Relaxed structures: Fm-3m Pt(100) on I4/mmm Gd2BiO2(001)

2 cells of Pt(100) on 1 of Gd2BiO2(001), with [010] along [010]; the film is strained by −1.4% and −1.4% in the plane and +2.2% along its normal. The learned potential PET-MAD placed the film on the substrate, for up to three pairs of terminations. DFT then relaxed up to 6 Å on each side of the interface, with the rest of the substrate held and the rest of the film rigid, and the same atoms of each slab alone.

The interface (Bi2Gd4O4Pt12), relaxed in r2SCAN+rVV10:
22
Lattice="3.8821 0 0 0 3.8821 0 0 0 38.4" pbc="T T F"
Bi 3.873 0 7.371
Gd 1.93 1.942 9.835
O 1.932 0.001 10.938
O 3.873 1.942 10.939
Gd 3.871 0.003 12.017
Bi 1.941 1.941 14.218
Gd 0.001 0.01 16.522
O 1.942 0.01 17.614
O 0.001 1.951 17.614
Gd 1.942 1.951 18.778
Pt 1.942 0.011 21.187
Pt 0.001 1.952 21.187
Pt 0.001 0.012 23.15
Pt 1.942 1.953 23.183
Pt 1.942 0.012 25.152
Pt 0.001 1.953 25.152
Pt 0.001 0.012 27.129
Pt 1.942 1.953 27.129
Pt 1.941 0.011 29.131
Pt 0 1.952 29.131
Pt 3.881 0.011 31.082
Pt 1.94 1.952 31.082

The strained slab of Fm-3m Pt(100) alone (Pt12), relaxed in r2SCAN+rVV10:
12
Lattice="3.8821 0 0 0 3.8821 0 0 0 23.04" pbc="T T F"
Pt 1.953 0.016 6.607
Pt 0.011 1.957 6.607
Pt 0.011 0.015 8.547
Pt 1.952 1.956 8.547
Pt 1.951 0.013 10.53
Pt 0.01 1.954 10.53
Pt 0.009 0.012 12.517
Pt 1.95 1.953 12.517
Pt 1.95 0.011 14.518
Pt 0.009 1.952 14.518
Pt 0.008 0.011 16.47
Pt 1.949 1.952 16.47

The interface (Bi2Gd4O4Pt12), relaxed in r2SCAN+rVV10:
22
Lattice="3.8821 0 0 0 3.8821 0 0 0 36" pbc="T T F"
Gd 1.939 1.944 6.547
O 1.94 0.002 7.501
O 3.88 1.944 7.498
Gd 3.878 0.002 8.721
Bi 1.941 1.941 10.771
Gd 0.004 3.877 12.821
O 0.005 1.936 14.029
O 1.946 3.877 14.029
Gd 1.946 1.936 15.088
Bi 0.014 3.868 17.401
Pt 0.017 1.924 19.346
Pt 1.957 3.864 19.346
Pt 0.018 3.863 21.339
Pt 1.959 1.922 21.43
Pt 0.019 1.921 23.379
Pt 1.959 3.862 23.379
Pt 1.96 1.921 25.36
Pt 0.019 3.862 25.36
Pt 0.018 1.919 27.361
Pt 1.959 3.861 27.361
Pt 1.958 1.92 29.313
Pt 0.017 3.861 29.313
